Relaxed structures: P63/mmc Zr(0001) on Pnma NiSi(111)

8 cells of Zr(0001) on 2 of NiSi(111), with [11-20] along [01-1]; the film is strained by +4.6% and +0.1% in the plane and −1.7% along its normal. The learned potential PET-MAD placed the film on the substrate, for up to three pairs of terminations. DFT then relaxed up to 6 Å on each side of the interface, with the rest of the substrate held and the rest of the film rigid, and the same atoms of each slab alone.

The interface (Ni40Si40Zr40), relaxed in r2SCAN+rVV10:
120
Lattice="-1.8169 6.2264 0 -10.3782 -6.2264 0 0 0 35.84" pbc="T T F"
Si -7.297 -3.519 6.618
Si -3.016 2.707 6.618
Si -9.075 -0.509 6.787
Si -2.977 -0.509 6.787
Si -11.414 0.235 6.799
Si -5.316 0.235 6.799
Ni -7.481 1.145 6.81
Ni -1.384 1.145 6.81
Ni -6.854 -1.359 7.06
Ni -2.573 4.868 7.06
Si -11.106 -2.794 7.189
Si -5.008 -2.794 7.189
Ni -8.95 -2.517 7.927
Ni -4.67 3.71 7.927
Ni -9.808 1.225 8.247
Ni -3.71 1.226 8.247
Si -7.549 1.576 8.991
Si -1.451 1.576 8.991
Ni -11.955 0.023 9.159
Ni -5.857 0.023 9.159
Si -7.253 -1.756 9.306
Si -9.698 -0.771 9.341
Si -3.6 -0.771 9.341
Si -2.973 4.47 9.306
Ni -11.099 -2.508 9.557
Ni -5.002 -2.508 9.557
Si -9.395 -4.035 9.704
Si -5.114 2.192 9.704
Ni -7.161 -3.737 10.477
Ni -2.88 2.489 10.477
Ni -8.01 0.007 10.711
Ni -1.912 0.007 10.711
Si -10.043 -5.916 11.439
Si -5.763 0.31 11.439
Ni -10.151 -1.217 11.65
Ni -4.054 -1.217 11.65
Si -5.462 -2.981 11.793
Si -1.182 3.246 11.793
Si -7.903 -1.977 11.853
Si -3.622 4.249 11.853
Ni -9.312 -3.74 11.996
Ni -5.031 2.486 11.996
Si -9.42 0.959 12.207
Si -3.322 0.959 12.207
Ni -7.177 1.259 12.934
Ni -1.077 1.265 12.934
Ni -6.189 -1.233 13.195
Ni -1.908 4.997 13.187
Si -10.052 -0.93 13.936
Si -3.955 -0.938 13.941
Ni -8.347 -2.46 14.114
Ni -4.071 3.762 14.107
Si -9.765 -4.216 14.308
Si -5.482 1.985 14.311
Si -6.091 -3.216 14.381
Si -1.813 3.021 14.376
Ni -9.334 1.258 14.489
Ni -3.236 1.261 14.479
Si -7.593 -0.274 14.682
Si -1.501 -0.266 14.667
Ni -11.446 0.018 15.434
Ni -5.333 -0.008 15.468
Ni -10.472 -2.478 15.707
Ni -4.365 -2.51 15.71
Si -3.881 4.102 16.346
Si -8.165 -2.165 16.371
Ni -6.484 -3.668 16.723
Ni -2.206 2.618 16.715
Si -9.772 0.815 16.773
Si -3.656 0.861 16.766
Si -10.478 -4.438 16.943
Ni -1.395 0.015 16.94
Si -6.186 1.739 16.935
Ni -7.482 -0.037 16.954
Si -1.453 4.773 17.248
Si -5.742 -1.532 17.254
Ni -3.521 -1.134 17.714
Ni -9.588 -1.163 17.773
Ni -8.716 -3.662 18.047
Ni -4.447 2.611 18.015
Zr -8.486 1.104 19.215
Zr -2.417 1.253 19.217
Zr -3.342 4.509 19.235
Zr -7.545 -1.843 19.288
Zr -5.321 0.309 19.312
Zr -9.686 -5.795 19.354
Zr -10.728 -2.714 19.507
Zr -6.412 3.35 19.494
Zr -8.35 -4.026 21.568
Zr -4.176 2.621 21.566
Zr -9.391 -0.93 21.704
Zr -3.386 -0.463 21.731
Zr -6.886 1.071 21.878
Zr -1.067 1.95 21.915
Zr -2.043 5.106 21.931
Zr -6.037 -2.004 21.97
Zr -9.923 -5.102 24.325
Zr -7.555 -2.767 24.325
Zr -10.831 -1.989 24.325
Zr -5.188 -0.432 24.325
Zr -8.464 0.346 24.325
Zr -2.821 1.903 24.325
Zr -6.096 2.681 24.325
Zr -3.729 5.016 24.325
Zr -8.124 -4.633 26.9
Zr -5.757 -2.298 26.9
Zr -9.033 -1.52 26.9
Zr -3.39 0.037 26.9
Zr -6.666 0.815 26.9
Zr -1.022 2.372 26.9
Zr -4.298 3.15 26.9
Zr -1.931 5.485 26.9
Zr -9.958 -5.114 29.291
Zr -7.591 -2.779 29.291
Zr -10.867 -2.001 29.291
Zr -5.224 -0.444 29.291
Zr -8.499 0.334 29.291
Zr -2.856 1.891 29.291
Zr -6.132 2.669 29.291
Zr -3.765 5.004 29.291

The strained slab of P63/mmc Zr(0001) alone (Zr40), relaxed in r2SCAN+rVV10:
40
Lattice="-1.8169 6.2264 0 -10.3782 -6.2264 0 0 0 23.04" pbc="T T F"
Zr -9.903 -5.127 6.577
Zr -7.538 -2.793 6.575
Zr -10.814 -2.01 6.58
Zr -5.17 -0.457 6.576
Zr -8.445 0.325 6.583
Zr -2.807 1.88 6.578
Zr -6.077 2.662 6.58
Zr -3.709 4.993 6.579
Zr -8.113 -4.655 8.947
Zr -5.747 -2.319 8.944
Zr -9.02 -1.541 8.949
Zr -3.378 0.015 8.947
Zr -1.01 2.35 8.948
Zr -4.285 3.131 8.949
Zr -1.918 5.465 8.947
Zr -6.65 0.796 8.95
Zr -9.895 -5.118 11.525
Zr -7.527 -2.783 11.525
Zr -10.803 -2.005 11.525
Zr -5.16 -0.448 11.525
Zr -8.436 0.33 11.525
Zr -2.792 1.887 11.525
Zr -6.068 2.665 11.525
Zr -3.701 5 11.525
Zr -8.096 -4.649 14.1
Zr -5.729 -2.314 14.1
Zr -9.005 -1.536 14.1
Zr -3.361 0.021 14.1
Zr -6.637 0.799 14.1
Zr -0.994 2.356 14.1
Zr -4.27 3.134 14.1
Zr -1.902 5.469 14.1
Zr -9.93 -5.13 16.491
Zr -7.563 -2.795 16.491
Zr -10.839 -2.017 16.491
Zr -5.195 -0.46 16.491
Zr -8.471 0.318 16.491
Zr -2.828 1.875 16.491
Zr -6.104 2.653 16.491
Zr -3.736 4.988 16.491

The interface (Ni40Si40Zr40), relaxed in r2SCAN+rVV10:
120
Lattice="-1.8169 6.2264 0 -10.3782 -6.2264 0 0 0 36" pbc="T T F"
Ni -9.456 0.942 6.531
Ni -3.358 0.942 6.531
Si -7.289 1.406 6.82
Si -1.191 1.406 6.82
Si -9.49 -1.181 7.007
Si -3.392 -1.181 7.007
Si -7.159 -1.802 7.149
Ni -11.68 -0.158 7.14
Ni -5.582 -0.158 7.14
Si -2.879 4.424 7.149
Ni -11.074 -2.674 7.402
Ni -4.977 -2.674 7.402
Si -9.272 -4.088 7.477
Si -4.991 2.139 7.477
Ni -7.065 -3.776 8.338
Ni -2.784 2.45 8.338
Ni -7.956 -0.041 8.548
Ni -1.859 -0.041 8.548
Si -10.022 -5.918 9.299
Si -5.741 0.308 9.299
Ni -10.119 -1.226 9.445
Ni -4.021 -1.226 9.445
Si -5.419 -2.979 9.657
Si -7.876 -2.02 9.661
Si -1.138 3.247 9.657
Si -3.595 4.207 9.661
Ni -9.286 -3.768 9.829
Ni -5.005 2.459 9.829
Si -9.393 0.918 10.019
Si -3.295 0.918 10.019
Ni -7.161 1.245 10.773
Ni -1.063 1.245 10.773
Ni -6.186 -1.236 11.036
Ni -1.905 4.991 11.036
Si -10.043 -0.939 11.743
Si -3.946 -0.939 11.743
Ni -8.334 -2.466 11.955
Ni -4.054 3.76 11.955
Si -9.743 -4.23 12.098
Si -5.462 1.997 12.098
Si -6.086 -3.226 12.157
Si -1.805 3 12.157
Ni -9.312 1.237 12.3
Ni -3.214 1.237 12.3
Si -7.603 -0.291 12.511
Si -1.505 -0.291 12.511
Ni -11.457 0.011 13.235
Ni -5.364 0.003 13.233
Ni -10.481 -2.462 13.486
Ni -4.371 -2.474 13.502
Si -3.938 4.036 14.249
Si -8.262 -2.12 14.268
Ni -6.565 -3.695 14.377
Ni -2.249 2.511 14.445
Si -10.381 -4.46 14.615
Si -3.658 0.724 14.596
Si -9.782 0.776 14.626
Si -6.106 1.753 14.65
Ni -7.527 0.022 14.82
Ni -1.411 0.009 14.786
Si -5.796 -1.53 14.986
Si -1.473 4.725 14.995
Ni -3.522 -1.279 15.763
Ni -9.599 -1.136 15.858
Ni -8.728 -3.679 15.954
Ni -4.382 2.45 15.989
Si -6.462 -3.469 16.622
Si -2.187 2.877 16.72
Ni -0.47 1.444 16.938
Ni -6.473 1.262 16.97
Si -1.934 -0.225 17.098
Si -4.351 0.381 17.136
Ni -5.715 -1.357 17.247
Ni -11.864 -1.097 17.227
Si -8.065 -0.162 17.331
Si -10.505 0.704 17.3
Si -10.183 -2.654 17.498
Si -5.837 3.371 17.486
Ni -7.935 -2.325 17.883
Ni -3.663 3.973 17.927
Zr -7.686 2.395 19.332
Zr -4.489 1.775 19.409
Zr -9.801 -0.634 19.509
Zr -0.797 0.218 19.512
Zr -1.718 3.403 19.545
Zr -3.558 -1.323 19.649
Zr -8.999 -3.767 19.709
Zr -6.65 -0.674 19.651
Zr -2.461 1.612 21.931
Zr -7.247 -2.741 22.042
Zr -8.263 0.435 22.007
Zr -5.909 2.661 22.003
Zr -3.392 4.725 22.036
Zr -9.624 -5.386 22.097
Zr -10.502 -2.183 22.112
Zr -4.897 -0.395 22.137
Zr -9.049 -3.346 24.563
Zr -3.406 -1.79 24.563
Zr -6.681 -1.012 24.563
Zr -9.957 -0.233 24.563
Zr -1.038 0.545 24.563
Zr -4.314 1.323 24.563
Zr -7.59 2.102 24.563
Zr -1.946 3.658 24.563
Zr -9.618 -5.212 27.139
Zr -7.251 -2.877 27.139
Zr -10.527 -2.099 27.139
Zr -4.883 -0.542 27.139
Zr -8.159 0.236 27.139
Zr -2.516 1.792 27.139
Zr -5.792 2.571 27.139
Zr -3.424 4.905 27.139
Zr -9.084 -3.358 29.53
Zr -3.441 -1.802 29.53
Zr -6.717 -1.023 29.53
Zr -9.993 -0.245 29.53
Zr -1.074 0.533 29.53
Zr -4.349 1.312 29.53
Zr -7.625 2.09 29.53
Zr -1.982 3.646 29.53

The interface (Ni40Si40Zr40), relaxed in r2SCAN+rVV10:
120
Lattice="-1.8169 6.2264 0 -10.3782 -6.2264 0 0 0 38.4" pbc="T T F"
Ni -8.777 -2.72 7.538
Ni -4.497 3.507 7.538
Ni -9.526 1.095 7.934
Ni -3.429 1.095 7.934
Si -7.372 1.474 8.297
Si -1.274 1.474 8.297
Si -9.616 -0.974 8.597
Si -3.518 -0.974 8.597
Si -7.139 -1.815 8.652
Ni -11.773 -0.115 8.665
Ni -5.676 -0.114 8.665
Si -2.858 4.412 8.652
Ni -11.08 -2.628 8.953
Ni -4.982 -2.628 8.953
Si -9.352 -4.158 9.089
Si -5.072 2.069 9.089
Ni -7.066 -3.778 9.89
Ni -2.785 2.448 9.89
Ni -7.985 -0.042 10.018
Ni -1.888 -0.042 10.018
Si -10.041 -5.943 10.855
Si -5.761 0.284 10.855
Ni -10.118 -1.222 10.994
Ni -4.02 -1.222 10.994
Si -5.418 -2.979 11.19
Si -7.874 -2.006 11.183
Si -1.138 3.248 11.19
Si -3.593 4.221 11.183
Ni -9.283 -3.766 11.363
Ni -5.003 2.46 11.363
Si -9.387 0.916 11.553
Si -3.289 0.916 11.553
Ni -7.167 1.246 12.309
Ni -1.069 1.246 12.309
Ni -6.188 -1.239 12.577
Ni -1.907 4.987 12.577
Si -10.043 -0.939 13.283
Si -3.946 -0.939 13.283
Ni -8.334 -2.466 13.494
Ni -4.054 3.76 13.494
Si -9.743 -4.23 13.637
Si -5.462 1.997 13.637
Si -6.086 -3.226 13.697
Si -1.805 3 13.697
Ni -9.312 1.237 13.84
Ni -3.214 1.237 13.84
Si -7.614 -0.286 14.072
Si -1.531 -0.319 14.059
Ni -11.464 -0.007 14.745
Ni -5.372 0.006 14.776
Ni -4.391 -2.465 15.04
Ni -10.487 -2.448 15.014
Si -8.249 -2.08 15.786
Si -3.93 3.983 15.802
Si -10.38 -4.482 16.023
Ni -6.548 -3.673 15.986
Si -3.655 0.718 16.146
Ni -2.207 2.492 16.118
Si -9.798 0.826 16.151
Si -6.102 1.768 16.188
Ni -1.421 -0.061 16.312
Ni -7.545 0.044 16.376
Si -1.504 4.684 16.512
Si -5.806 -1.533 16.557
Ni -3.505 -1.255 17.317
Ni -8.789 -3.558 17.444
Ni -9.631 -1.085 17.367
Ni -4.37 2.439 17.54
Ni -0.62 1.47 18.131
Si -6.552 -3.467 18.348
Ni -6.502 1.276 18.491
Ni -11.858 -0.942 18.643
Si -2.373 2.898 18.629
Si -1.814 -0.419 18.712
Si -4.353 0.419 18.7
Si -10.589 0.872 18.713
Ni -5.765 -1.332 18.799
Si -7.981 -0.377 18.787
Si -10.431 -2.665 18.928
Si -5.81 3.439 18.931
Zr -8.319 -2.898 20.462
Zr -0.708 1.226 20.706
Zr -4.164 2.17 20.761
Zr -3.351 -0.96 20.914
Zr -9.695 0.007 20.999
Zr -7.352 2.66 20.965
Zr -1.912 4.297 21.045
Zr -6.419 -0.296 21.057
Zr -2.529 0.882 23.305
Zr -7.33 -4.039 23.378
Zr -10.505 -3.16 23.36
Zr -11.595 -0.029 23.441
Zr -5.792 1.485 23.438
Zr -3.631 3.882 23.433
Zr -4.962 -1.645 23.477
Zr -8.239 -0.945 23.454
Zr -8.815 -2.705 25.924
Zr -3.172 -1.149 25.924
Zr -6.448 -0.37 25.924
Zr -9.724 0.408 25.924
Zr -0.804 1.186 25.924
Zr -4.08 1.964 25.924
Zr -7.356 2.743 25.924
Zr -1.713 4.299 25.924
Zr -7.338 -3.953 28.499
Zr -10.614 -3.175 28.499
Zr -4.97 -1.618 28.499
Zr -8.246 -0.84 28.499
Zr -11.522 -0.061 28.499
Zr -2.603 0.717 28.499
Zr -5.879 1.495 28.499
Zr -3.511 3.83 28.499
Zr -8.78 -2.694 30.89
Zr -3.136 -1.137 30.89
Zr -6.412 -0.359 30.89
Zr -9.688 0.42 30.89
Zr -0.769 1.198 30.89
Zr -4.045 1.976 30.89
Zr -7.321 2.755 30.89
Zr -1.677 4.311 30.89
